Relaxed structures from a DFT study of the reaction Si-CH3 + HBr → Si-Br + CH4 of one molecule with one Si-CH3 bond in organosilicate glass (SiCOH) with two methyl groups to three Si (modelled as Si27C18O45H54)

They can include metastable forms, forms that only their symmetry keeps from distorting, and reference structures, such as a clean host or a free molecule. Many lattices were held, and may come from another functional. Learned potentials proposed many of the starting structures, and made any amorphous part.

A cell of the film after the gas was taken out (18 C, 54 H, 45 O and 27 Si atoms), relaxed in r2SCAN+rVV10:
144
Lattice="12.0142 -0.9735 0.2358 -0.9962 12.2226 0.3549 0.2379 0.334 12.0871" pbc="T T T"
H 6.125 2.802 0.272
O 0.543 6.102 0.314
H 3.574 1.638 0.534
Si 2.039 5.536 0.557
H 7.801 2.502 0.76
O 4.118 8.792 0.935
Si 11.222 5.445 1.421
H 9.944 9.744 1.352
H 9.224 11.342 1.592
O 7.971 6.044 1.798
H -0.433 8.759 1.927
O 2.312 5.408 2.14
C 9.743 10.524 2.094
O 10.776 4.098 2.22
H 11.412 1.048 2.4
O 5.782 7.365 2.394
C -0.545 7.779 2.399
Si 4.642 8.511 2.425
H 10.701 10.913 2.452
H 9.689 1.369 2.586
Si 7.285 7.03 2.866
H 1.587 9.805 2.921
H 0.336 7.595 3.024
O 8.124 8.394 3.019
O 5.224 9.89 3.035
C 10.658 1.435 3.091
H 3.37 2.775 3.336
H 10.607 6.851 3.31
H 7.378 3.688 3.381
O 3.438 7.997 3.37
H 0.719 11.265 3.424
Si 11.033 3.178 3.542
Si 8.748 9.823 3.474
H 7.658 1.968 3.72
Si 2.085 4.861 3.654
C 1.51 10.565 3.704
H 2.457 11.116 3.72
O 0.568 4.31 3.782
H 5.76 0.341 3.874
H 4.359 4.12 3.928
O 7.516 10.799 3.931
H 10.627 0.783 3.97
C 3.387 3.621 4.029
H 1.089 2.037 4.088
C 7.406 2.932 4.173
O 7.257 6.228 4.261
Si 5.985 10.442 4.369
H 0.622 0.382 4.51
H 6.401 2.846 4.598
C 6.076 -0.328 4.68
O 2.241 6.109 4.696
H 2.27 0.938 4.831
C 1.221 1.244 4.823
O 10.089 3.682 4.763
O 9.687 9.575 4.778
Si 3.09 7.464 4.86
H 3.305 3.243 5.051
Si 1.169 9.78 5.337
H 6.681 0.248 5.385
O -0.3 9.082 5.369
Si 8.644 3.389 5.461
O 6.055 9.242 5.478
O 2.243 8.594 5.633
H 4.181 11.554 5.565
Si 7.939 6.269 5.73
O 9.327 7.089 5.66
O 4.438 7.19 5.721
Si 10.159 8.46 5.848
O 8.201 4.765 6.228
Si 5.631 8.022 6.447
Si 0.64 1.727 6.497
O 1.276 10.866 6.53
H 7.774 11.289 6.527
O 8.75 2.218 6.571
O 11.05 0.971 6.686
H 4.958 4.898 6.723
O 6.89 7.029 6.701
O 1.35 3.093 7.043
H 5.733 3.371 7.166
H 1.217 6.223 7.271
O 9.956 9.063 7.328
Si 9.57 1.049 7.354
O 0.986 0.52 7.539
H 4.004 3.607 7.465
C 4.979 4.104 7.474
C 7.726 11.651 7.558
H 2.872 5.786 7.699
O 5.187 8.551 7.907
H 6.676 11.69 7.869
H 4.013 0.264 8.026
C 1.835 5.749 8.041
Si 0.882 11.389 8.026
H 11.118 6.371 8.232
H 8.242 10.91 8.175
Si 1.229 4.044 8.367
Si 10.49 8.663 8.827
O -0.03 10.267 8.777
O 9.688 1.439 8.93
C 2.443 11.729 8.928
O 11.686 3.166 9.046
H 1.752 6.35 8.955
H 9.515 6.417 8.966
C 10.526 6.837 9.028
H 3.065 10.833 9.022
Si 5.433 4.714 9.159
O 5.34 6.33 9.311
Si 5.55 7.921 9.371
O 6.939 4.195 9.469
O 2.064 3.305 9.561
O 7.075 8.294 9.743
Si 10.451 2.525 9.876
O 9.477 9.395 9.866
H 2.239 12.124 9.925
H 10.956 6.526 9.985
O 9.426 3.732 10.217
O 4.472 4.09 10.315
O 4.554 8.612 10.44
H 7.083 11.285 10.544
H 1.473 9.113 10.595
Si 7.938 4.09 10.739
Si 8.125 9.08 10.709
Si 3.075 3.45 10.821
H 4.058 1.202 11.052
H 11.663 0.848 11.203
C 11.031 1.714 11.424
O 7.975 5.581 11.388
H 2.204 10.48 11.45
C 7.412 10.639 11.365
C 2.014 9.405 11.5
C 3.369 1.822 11.631
H 7.297 1.855 11.567
Si 3.584 8.486 11.732
H 2.433 1.268 11.763
O 2.412 4.435 11.935
O 8.542 8.09 11.937
H 8.161 11.192 11.937
H 10.179 1.374 12.022
H 11.609 2.42 12.031
C 7.356 2.864 11.989
O 3.339 6.902 12.005
H 6.553 10.441 12.015
O 10.338 6.175 12.403
Si 8.77 6.556 12.375
H 1.356 9.224 12.356

A cell of the film with the gas or its products, at a minimum along the reaction's path (1 Br, 18 C, 55 H, 45 O and 27 Si atoms), relaxed in r2SCAN+rVV10:
146
Lattice="12.579 0.0609 0.2249 0.062 11.8359 0.0011 0.2299 -0.0009 12.4264" pbc="T T T"
Si 2.4 9.183 0.241
H 3.198 4.016 0.388
O 8.243 11.13 0.392
O 11.83 0.215 0.53
H 7.409 8.119 0.46
C 6.558 8.806 0.507
Si 4.346 11.567 0.592
H 9.043 5.889 0.748
O 3.532 10.192 0.807
H 1.448 7.029 0.89
Si 2.18 1.885 1.085
H 11.579 3.101 1.085
H 5.77 8.348 1.115
C 10.98 9.37 1.076
Si 12.334 10.602 1.115
C 2.57 3.67 1.212
H 1.651 4.266 1.222
O 3.519 0.988 1.259
H 6.015 6.183 1.254
Si 7.058 10.414 1.251
O 5.789 11.436 1.302
H 5.572 4.476 1.414
H 10.684 6.142 1.362
C 2.088 7.77 1.383
H 10.046 9.798 1.446
H 9.882 4.584 1.599
C 9.723 5.666 1.577
H 3.017 7.271 1.672
H 11.237 8.502 1.692
H 4.389 5.73 1.789
C 5.446 5.47 1.858
O 1.111 1.512 2.243
H 3.1 3.853 2.151
H 1.594 8.101 2.301
O 0.245 10.832 2.431
H 8.969 1.796 2.582
O 7.633 10.219 2.757
O 8.57 7.775 3.092
Si 0.396 0.414 3.182
Si 9.015 6.218 3.178
O 7.707 5.299 3.531
Si 6.081 5.434 3.579
C 8.787 1.676 3.657
H 8.361 0.679 3.799
Si 8.274 9.199 3.84
H 10.557 10.125 3.833
O 11.555 1.09 3.854
H 2.795 5.297 3.896
H 8.042 2.421 3.953
H 4.164 8.327 4.02
Br 3.356 9.495 4.201
H 1.06 5.364 4.266
O 5.459 4.172 4.386
O 10.086 6.031 4.4
O 5.707 6.806 4.407
O 1.346 0.141 4.466
Si 10.36 1.919 4.565
O 10.772 3.504 4.594
C 9.81 9.86 4.587
C 2.063 5.379 4.705
O 7.155 8.932 5.003
H 5.005 1.264 5.216
H 2.21 6.355 5.183
H 10.242 9.078 5.221
H 9.624 10.737 5.213
O 1.946 2.572 5.262
Si 10.345 4.821 5.444
Si 6.455 7.615 5.615
H 6.682 1.624 5.66
Si 1.583 1.079 5.762
C 5.636 1.802 5.93
Si 5.309 3.603 5.919
Si 2.281 4.028 5.933
O 10.274 1.439 6.128
O 9.009 4.492 6.309
O 7.589 6.679 6.288
O 11.552 5.241 6.443
O 3.818 3.986 6.478
O 0.23 1.056 6.63
H 7.311 10.994 6.558
O 2.774 0.503 6.677
O 5.363 8.004 6.718
H 12.731 7.997 6.749
H 11.712 9.441 6.737
H 5.473 1.368 6.92
O 6.398 4.374 6.858
Si 7.757 5.238 7.041
O 1.248 4.218 7.191
Si 11.342 1.547 7.344
C 12.105 8.641 7.374
O 4.12 10.201 7.383
H 8.689 10.254 7.388
H 8.389 0.168 7.467
C 7.931 11.042 7.459
Si 12.237 4.485 7.729
H 11.258 8.047 7.732
Si 2.932 11.197 7.819
O 11.453 3.06 7.904
O 1.539 10.402 7.881
Si 4.855 8.887 7.961
O 10.833 0.525 8.48
Si 0.471 9.361 8.514
C 8.074 5.504 8.832
O 3.835 7.972 8.799
O 6.088 9.389 8.887
H 4.297 2.904 9
H 8.855 6.257 8.979
Si 6.902 10.812 8.956
O 5.805 0.232 9.087
H 8.386 4.58 9.329
C 12.026 5.42 9.287
H 7.166 5.869 9.323
H 12.489 6.407 9.258
O 3.252 11.848 9.263
O 1.257 8.254 9.411
H 2.462 5.346 9.46
H 10.966 5.53 9.532
O 12.033 10.264 9.695
Si 2.71 7.742 9.945
Si 11.42 11.743 9.885
Si 4.505 0.668 9.971
C 4.336 2.498 10.017
H 12.497 4.856 10.098
H 7.993 2.035 10.235
O 7.787 10.746 10.315
C 2.661 5.95 10.351
O 12.473 0.933 10.472
H 3.399 2.771 10.513
H 5.167 2.98 10.541
H 3.634 5.642 10.751
O 10.183 11.637 10.9
H 1.899 5.718 11.102
O 3.143 8.636 11.227
C 7.967 1.63 11.253
Si 8.623 11.72 11.313
O 4.763 11.848 11.44
H 6.939 1.692 11.621
H 8.584 2.267 11.895
H 6.399 8.94 11.918
Si 12.678 1.395 12.021
H 12.266 3.833 11.968
O 1.7 1.516 12.079
H 10.752 2.931 12.097
C 11.795 2.958 12.425
O 1.249 10.013 12.443
H 11.039 9.033 12.474

A cell of the film with the gas or its products, at a minimum along the reaction's path (1 Br, 18 C, 55 H, 45 O and 27 Si atoms), relaxed in r2SCAN+rVV10:
146
Lattice="12.579 0.0609 0.2249 0.062 11.8359 0.0011 0.2299 -0.0009 12.4264" pbc="T T T"
O 0.993 9.72 0.116
Si 2.505 9.17 0.343
O 8.243 11.11 0.348
H 2.993 4.167 0.407
H 7.346 8.132 0.384
O 11.947 0.081 0.466
C 6.502 8.827 0.453
Si 4.387 11.702 0.532
H 9.013 5.84 0.722
O 3.452 10.414 0.753
Si 2.194 1.932 1.05
H 5.724 8.366 1.071
C 10.902 9.355 1.126
Si 12.345 10.478 1.135
O 3.628 1.184 1.166
H 11.597 2.972 1.171
C 2.399 3.743 1.22
H 1.424 4.242 1.237
H 5.99 6.13 1.225
Si 7.042 10.418 1.208
O 5.816 11.491 1.247
H 10.651 6.139 1.324
H 2.089 6.956 1.341
H 5.532 4.426 1.39
C 9.705 5.637 1.547
H 10.001 9.864 1.47
H 9.892 4.56 1.572
C 2.523 7.904 1.681
C 5.421 5.421 1.834
H 4.367 5.698 1.776
H 11.087 8.488 1.769
H 3.537 7.712 2.043
O 1.189 1.413 2.209
H 2.905 3.959 2.165
O 0.251 10.768 2.444
H 9.014 1.762 2.529
H 1.943 8.256 2.541
O 7.608 10.186 2.714
O 8.534 7.733 3.062
Si 0.422 0.365 3.155
Si 8.99 6.179 3.151
O 7.692 5.251 3.503
C 8.824 1.626 3.601
Si 6.061 5.383 3.554
H 8.412 0.621 3.729
O 11.604 1.089 3.822
Si 8.228 9.157 3.806
H 10.525 10.057 3.832
H 8.063 2.355 3.897
H 2.825 5.312 3.899
Br 4.303 10.21 4.073
H 2.981 10.771 4.125
H 1.078 5.336 4.229
O 5.45 4.106 4.349
O 10.072 6.001 4.367
O 5.681 6.73 4.403
O 1.369 0.084 4.453
Si 10.381 1.888 4.531
O 10.768 3.477 4.577
C 9.76 9.814 4.574
C 2.071 5.355 4.69
O 7.097 8.892 4.956
H 5.032 1.223 5.184
O 1.966 2.53 5.213
H 2.194 6.32 5.196
H 10.17 9.039 5.233
H 9.571 10.704 5.181
Si 10.334 4.798 5.419
H 6.7 1.595 5.639
Si 6.405 7.573 5.588
Si 1.596 1.051 5.744
C 5.651 1.764 5.906
Si 5.312 3.56 5.888
Si 2.286 3.987 5.898
O 10.286 1.389 6.088
O 8.998 4.477 6.283
O 7.567 6.67 6.272
O 11.544 5.214 6.42
O 3.818 3.938 6.452
H 7.324 10.965 6.497
O 0.235 1.043 6.587
O 2.772 0.466 6.67
O 5.33 7.965 6.714
O 6.39 4.352 6.822
H 5.488 1.321 6.891
H 12.725 7.914 6.893
H 11.674 9.335 6.856
Si 7.742 5.225 7.012
O 1.24 4.157 7.147
Si 11.344 1.51 7.31
H 8.701 10.236 7.339
H 8.406 0.153 7.385
O 4.033 10.116 7.398
C 7.947 11.028 7.395
C 12.102 8.568 7.511
Si 12.233 4.443 7.696
Si 2.901 11.172 7.831
O 11.435 3.025 7.87
H 11.277 7.97 7.91
O 1.477 10.434 7.916
Si 4.849 8.848 7.969
O 10.862 0.475 8.446
Si 0.477 9.358 8.606
C 8.062 5.473 8.806
O 6.101 9.403 8.836
H 4.204 2.904 8.873
O 3.898 7.932 8.887
Si 6.914 10.825 8.892
O 5.809 0.242 8.995
H 8.838 6.23 8.959
H 8.383 4.546 9.292
C 12.052 5.365 9.268
H 7.153 5.827 9.305
H 12.56 6.331 9.259
O 3.263 11.839 9.256
H 2.435 5.352 9.514
H 10.996 5.522 9.508
O 1.335 8.316 9.511
O 12.023 10.256 9.777
Si 4.531 0.702 9.897
C 4.342 2.529 9.893
Si 11.421 11.752 9.886
Si 2.767 7.735 10.036
H 12.491 4.766 10.072
H 7.945 2.061 10.241
H 5.212 3.035 10.324
O 7.795 10.784 10.256
O 12.48 0.953 10.448
C 2.644 5.94 10.413
H 3.452 2.807 10.466
H 3.601 5.594 10.82
O 10.171 11.714 10.888
H 1.865 5.731 11.152
C 7.921 1.647 11.255
O 3.243 8.567 11.348
Si 8.604 11.746 11.286
O 4.781 0.1 11.378
H 6.892 1.694 11.621
H 8.529 2.289 11.901
H 6.329 8.975 11.872
Si 12.708 1.338 12.014
O 1.725 1.526 12.047
H 12.092 3.74 12.024
H 10.685 2.699 12.271
C 11.745 2.826 12.514
H 10.946 9 12.533

A cell of the film with the gas or its products, at a minimum along the reaction's path (1 Br, 18 C, 55 H, 45 O and 27 Si atoms), relaxed in r2SCAN+rVV10:
146
Lattice="12.579 0.0609 0.2249 0.062 11.8359 0.0011 0.2299 -0.0009 12.4264" pbc="T T T"
H 7.774 8.285 0.204
C 6.831 8.838 0.289
H 10.498 2.16 0.386
C 11.527 2.529 0.406
O 8.152 11.366 0.408
O 12.509 11.659 0.372
O 3.226 10.692 0.516
Si 4.425 11.763 0.518
H 3.075 4.243 0.589
O 1.06 9.232 0.586
Si 2.683 9.162 0.557
H 6.109 8.197 0.801
H 8.592 5.426 0.953
Si 2.329 1.989 1.128
H 10.191 6.169 1.122
H 12.347 6.748 1.11
O 3.802 1.297 1.173
C 10.851 9.521 1.16
Si 7.09 10.414 1.205
Si 12.488 10.329 1.288
H 11.785 2.748 1.448
C 2.479 3.788 1.385
H 1.49 4.252 1.379
H 6.072 6.173 1.37
H 10.059 10.234 1.401
O 5.689 11.236 1.368
H 5.605 4.468 1.491
C 9.47 5.507 1.605
H 9.919 4.512 1.684
H 4.418 5.737 1.821
H 10.753 8.648 1.809
C 5.465 5.46 1.937
C 0.085 6.437 1.899
H 1.172 6.435 1.938
C 3.318 8.361 2.086
O 1.357 1.326 2.245
H 3.056 7.303 2.155
H 4.404 8.446 2.19
H 2.948 4.01 2.348
H 12.287 5.516 2.416
H 9.105 1.793 2.612
O 0.26 10.774 2.587
O 7.667 10.15 2.702
H 12.285 7.244 2.825
H 2.869 8.865 2.951
O 8.492 7.679 3.123
Si 0.532 0.374 3.245
Si 8.927 6.119 3.251
C 8.932 1.617 3.68
O 7.64 5.225 3.717
Si 6.013 5.404 3.687
H 8.548 0.598 3.781
Si 8.231 9.129 3.832
O 11.74 1.188 3.873
H 10.562 9.94 3.869
H 8.154 2.317 4.005
O 10.064 5.983 4.424
O 5.353 4.133 4.452
O 5.647 6.757 4.532
O 1.438 0.12 4.568
Si 10.485 1.901 4.613
C 9.776 9.752 4.605
O 10.817 3.496 4.711
Br 2.092 5.648 4.68
O 7.079 8.922 4.981
H 9.612 10.671 5.173
H 5.039 1.257 5.282
O 1.96 2.574 5.348
H 10.146 8.99 5.302
Si 10.354 4.824 5.519
H 6.723 1.654 5.657
Si 6.419 7.616 5.673
Si 1.638 1.063 5.861
C 5.686 1.795 5.981
Si 5.316 3.586 5.99
Si 2.306 3.975 6.092
O 10.388 1.351 6.155
O 7.601 6.719 6.335
O 9.017 4.508 6.387
O 11.539 5.271 6.541
H 7.435 10.953 6.51
O 3.829 3.929 6.624
O 0.301 1.036 6.747
O 2.844 0.547 6.792
O 5.39 8.017 6.841
O 6.401 4.404 6.884
H 0.397 7.839 6.878
H 11.914 9.304 6.946
H 5.584 1.338 6.966
Si 7.757 5.275 7.085
H 8.519 0.194 7.33
O 1.241 4.208 7.29
Si 11.395 1.516 7.416
O 4.16 10.211 7.431
H 8.835 10.281 7.36
C 8.072 11.066 7.393
C 12.313 8.572 7.658
Si 12.217 4.484 7.808
O 11.453 3.047 7.93
Si 3.032 11.246 7.939
H 11.472 7.981 8.035
Si 4.948 8.953 8.073
O 1.627 10.489 8.094
O 10.885 0.531 8.587
Si 0.611 9.418 8.768
H 4.295 2.989 8.941
C 8.044 5.541 8.881
O 6.225 9.513 8.901
Si 7.069 10.918 8.913
O 5.986 0.355 9.007
H 8.834 6.283 9.04
O 3.994 8.125 9.067
O 3.396 0.063 9.353
H 8.331 4.616 9.39
C 12.035 5.359 9.408
H 2.495 5.464 9.4
H 7.133 5.924 9.355
H 12.562 6.316 9.435
H 10.981 5.531 9.644
O 1.446 8.428 9.754
Si 4.729 0.798 9.947
O 12.109 10.326 9.873
C 4.496 2.618 9.951
Si 11.506 11.817 10.014
H 8.153 2.125 10.09
H 12.456 4.724 10.196
Si 2.875 7.773 10.194
H 5.371 3.148 10.339
C 2.753 5.946 10.349
O 7.972 10.898 10.263
O 12.574 1.038 10.527
H 3.628 2.871 10.569
H 3.721 5.547 10.67
C 8.117 1.815 11.141
H 2.007 5.659 11.097
O 10.3 11.77 11.081
Si 8.636 0.053 11.327
O 5.063 0.21 11.424
H 7.098 1.964 11.507
O 3.355 8.4 11.617
H 8.778 2.478 11.71
H 6.688 9.027 11.703
Si 0.32 1.205 11.888
O 1.869 1.678 12.092
H 11.789 3.468 12.27
H 10.931 9.2 12.549

A cell of the film after the reaction, with the volatile product taken out (1 Br, 17 C, 51 H, 45 O and 27 Si atoms), relaxed in r2SCAN+rVV10:
141
Lattice="12.579 0.0609 0.2249 0.062 11.8359 0.0011 0.2299 -0.0009 12.4264" pbc="T T T"
C 11.591 2.848 0.21
H 10.786 9.031 0.201
O 1.069 9.73 0.222
H 3.077 4.185 0.444
O 8.295 11.168 0.427
O 12.028 0.096 0.541
H 7.44 8.184 0.467
Si 2.586 9.203 0.46
C 6.588 8.864 0.564
Si 4.467 11.723 0.631
H 9.152 5.939 0.804
O 3.514 10.456 0.9
Si 2.28 1.968 1.116
O 3.727 1.238 1.205
H 1.488 4.271 1.235
H 5.837 8.383 1.2
C 10.97 9.389 1.22
Si 12.42 10.503 1.231
H 11.696 2.99 1.292
C 2.467 3.781 1.257
H 6.049 6.133 1.289
Si 7.123 10.46 1.312
O 5.873 11.507 1.393
H 5.59 4.431 1.478
H 10.781 6.189 1.456
H 2.153 7.012 1.525
H 9.983 4.623 1.648
C 9.818 5.704 1.642
H 10.073 9.909 1.557
C 2.622 7.958 1.816
C 5.487 5.431 1.913
H 4.432 5.708 1.875
H 11.143 8.524 1.868
H 2.942 4.035 2.208
H 3.641 7.747 2.151
O 1.304 1.427 2.288
O 0.319 10.803 2.536
H 9.119 1.859 2.611
H 2.076 8.355 2.68
O 7.715 10.239 2.808
Si 0.528 0.394 3.246
Si 9.076 6.225 3.24
O 8.605 7.776 3.165
O 7.778 5.285 3.563
Si 6.147 5.417 3.623
C 8.934 1.688 3.678
H 8.537 0.673 3.777
O 11.715 1.149 3.899
Si 8.309 9.202 3.907
H 10.619 10.056 3.94
H 8.166 2.399 3.998
O 5.558 4.147 4.45
O 5.776 6.78 4.449
O 1.458 0.116 4.546
O 10.148 6.047 4.465
Si 10.493 1.94 4.61
Br 2.122 5.595 4.556
O 10.876 3.529 4.677
C 9.844 9.845 4.681
O 7.16 8.947 5.046
H 5.103 1.27 5.296
O 2.048 2.556 5.322
H 9.669 10.752 5.265
H 10.233 9.077 5.36
Si 10.421 4.845 5.512
H 6.782 1.631 5.726
Si 6.485 7.607 5.651
Si 1.678 1.059 5.835
C 5.738 1.806 6.008
Si 5.413 3.606 5.982
Si 2.377 3.977 6.031
O 10.388 1.429 6.164
O 7.651 6.703 6.329
O 9.075 4.506 6.36
O 3.906 3.979 6.544
O 11.604 5.271 6.543
H 7.464 11.024 6.57
O 0.327 1.067 6.698
O 2.864 0.518 6.777
H 0.242 7.826 6.789
O 5.395 7.96 6.777
O 6.473 4.395 6.934
H 11.78 9.313 6.937
H 5.586 1.369 6.998
Si 7.832 5.271 7.092
O 1.322 4.213 7.237
Si 11.431 1.546 7.397
O 4.162 10.16 7.376
H 8.853 10.339 7.428
H 8.498 0.245 7.48
C 8.071 11.104 7.478
C 12.201 8.561 7.614
Si 12.306 4.49 7.798
Si 3.013 11.173 7.883
O 11.531 3.061 7.955
H 11.371 7.981 8.027
Si 4.945 8.893 8.006
O 1.6 10.415 7.955
O 10.927 0.525 8.536
Si 0.581 9.381 8.683
C 8.172 5.551 8.877
O 6.216 9.434 8.851
H 4.274 2.867 8.982
H 8.973 6.285 9.006
O 3.978 8.049 8.973
Si 7.025 10.854 8.956
O 5.912 0.262 9.084
O 3.38 11.77 9.339
H 8.464 4.626 9.383
C 12.162 5.384 9.388
H 7.278 5.947 9.372
H 12.666 6.352 9.383
H 2.566 5.428 9.566
O 1.425 8.365 9.633
H 11.113 5.532 9.659
O 12.137 10.313 9.831
Si 4.622 0.669 9.995
C 4.383 2.49 10.005
Si 11.503 11.79 9.966
Si 2.871 7.803 10.134
H 8.036 2.054 10.248
H 12.626 4.771 10.168
O 7.889 10.781 10.33
O 12.541 1.008 10.536
H 3.467 2.744 10.547
H 5.224 3.015 10.467
C 2.785 5.998 10.474
H 3.751 5.654 10.859
O 10.257 11.711 10.973
H 2.02 5.763 11.222
C 8.017 1.668 11.274
Si 8.686 11.763 11.352
O 4.889 0.05 11.47
O 3.343 8.609 11.467
H 6.99 1.74 11.646
H 8.637 2.322 11.896
H 6.382 9.01 11.996
Si 12.781 1.367 12.107
O 1.8 1.546 12.122
H 12.145 3.767 12.142
H 10.757 2.708 12.419

A cell of the film after the reaction, with the volatile product taken out (1 Br, 17 C, 51 H, 45 O and 27 Si atoms), relaxed in r2SCAN+rVV10:
141
Lattice="12.579 0.0609 0.2249 0.062 11.8359 0.0011 0.2299 -0.0009 12.4264" pbc="T T T"
C 11.598 2.87 0.206
H 10.791 9.04 0.243
O 1.063 9.786 0.26
H 3.048 4.196 0.491
H 7.419 8.184 0.541
Si 2.572 9.236 0.501
O 8.292 11.16 0.481
O 11.995 0.127 0.616
C 6.571 8.87 0.634
Si 4.468 11.742 0.686
H 9.142 5.928 0.857
O 3.516 10.473 0.954
Si 2.27 1.971 1.168
O 3.726 1.258 1.258
H 11.671 3.014 1.291
C 2.437 3.788 1.301
H 1.453 4.267 1.272
H 6.013 6.133 1.331
H 5.818 8.397 1.275
C 10.973 9.391 1.265
Si 12.406 10.527 1.284
Si 7.116 10.467 1.371
O 5.873 11.523 1.448
H 5.569 4.429 1.536
H 10.769 6.194 1.506
H 2.104 7.042 1.539
H 10.068 9.892 1.611
H 9.98 4.625 1.712
C 9.809 5.705 1.697
C 2.585 7.978 1.844
H 4.404 5.699 1.933
H 11.163 8.523 1.904
C 5.462 5.432 1.964
H 3.602 7.746 2.175
O 1.302 1.43 2.346
H 2.902 4.05 2.255
O 0.303 10.813 2.594
H 9.107 1.849 2.666
H 2.046 8.37 2.713
O 7.712 10.251 2.867
O 8.598 7.786 3.213
Si 0.517 0.404 3.303
Si 9.063 6.233 3.29
O 7.761 5.297 3.608
C 8.922 1.693 3.735
Si 6.131 5.428 3.672
H 8.519 0.682 3.847
O 11.705 1.164 3.952
H 8.158 2.412 4.047
Si 8.305 9.209 3.961
H 10.622 10.041 3.999
O 5.542 4.161 4.502
O 10.128 6.055 4.521
O 5.763 6.792 4.498
O 1.441 0.124 4.607
Br 2.098 5.61 4.606
Si 10.481 1.949 4.665
O 10.859 3.539 4.732
C 9.841 9.845 4.738
O 7.155 8.955 5.099
H 5.082 1.281 5.346
H 9.672 10.759 5.314
O 2.026 2.569 5.371
H 10.217 9.078 5.426
Si 10.399 4.853 5.568
Si 6.472 7.618 5.701
H 6.762 1.646 5.773
Si 1.663 1.073 5.891
Si 5.392 3.618 6.032
C 5.718 1.818 6.056
Si 2.355 3.99 6.078
O 10.378 1.439 6.219
O 9.051 4.511 6.412
O 7.632 6.711 6.385
O 3.885 3.992 6.592
O 11.577 5.281 6.602
H 7.459 11.033 6.622
O 2.853 0.539 6.83
O 0.315 1.079 6.76
H 0.328 7.829 6.812
O 5.381 7.981 6.823
H 11.858 9.305 6.915
H 5.569 1.381 7.046
O 6.449 4.407 6.988
Si 7.81 5.278 7.146
O 1.302 4.226 7.286
O 4.157 10.186 7.43
H 8.495 0.253 7.531
Si 11.418 1.557 7.456
H 8.848 10.347 7.479
C 8.067 11.113 7.529
C 12.256 8.558 7.61
Si 12.287 4.502 7.853
Si 3.011 11.2 7.941
O 11.515 3.072 8.017
H 11.414 7.969 7.987
O 1.602 10.439 8.029
Si 4.935 8.913 8.055
O 10.911 0.537 8.593
Si 0.58 9.381 8.716
C 8.153 5.553 8.931
O 6.207 9.45 8.902
O 3.964 8.068 9.017
Si 7.021 10.865 9.008
O 5.917 0.281 9.139
H 4.293 2.901 9.051
H 8.966 6.275 9.059
H 8.435 4.623 9.437
C 12.155 5.4 9.442
H 7.267 5.96 9.429
H 12.654 6.371 9.426
O 3.385 11.806 9.392
H 2.586 5.44 9.633
H 11.108 5.543 9.728
O 1.41 8.366 9.679
O 12.101 10.29 9.846
Si 11.492 11.775 10.009
Si 4.63 0.693 10.051
C 4.402 2.516 10.071
H 12.633 4.793 10.218
Si 2.862 7.822 10.183
H 8.059 2.066 10.322
O 7.883 10.786 10.383
H 5.248 3.033 10.535
C 2.792 6.02 10.539
O 12.55 0.969 10.585
H 3.49 2.772 10.618
H 3.759 5.688 10.933
O 10.256 11.699 11.028
C 8.027 1.668 11.342
H 2.025 5.783 11.282
Si 8.686 11.759 11.409
O 4.891 0.069 11.525
O 3.328 8.646 11.506
H 6.997 1.738 11.705
H 8.642 2.311 11.981
Si 12.774 1.365 12.149
H 12.192 3.779 12.147
H 6.365 9.011 12.065
O 1.794 1.534 12.177
H 10.769 2.757 12.38
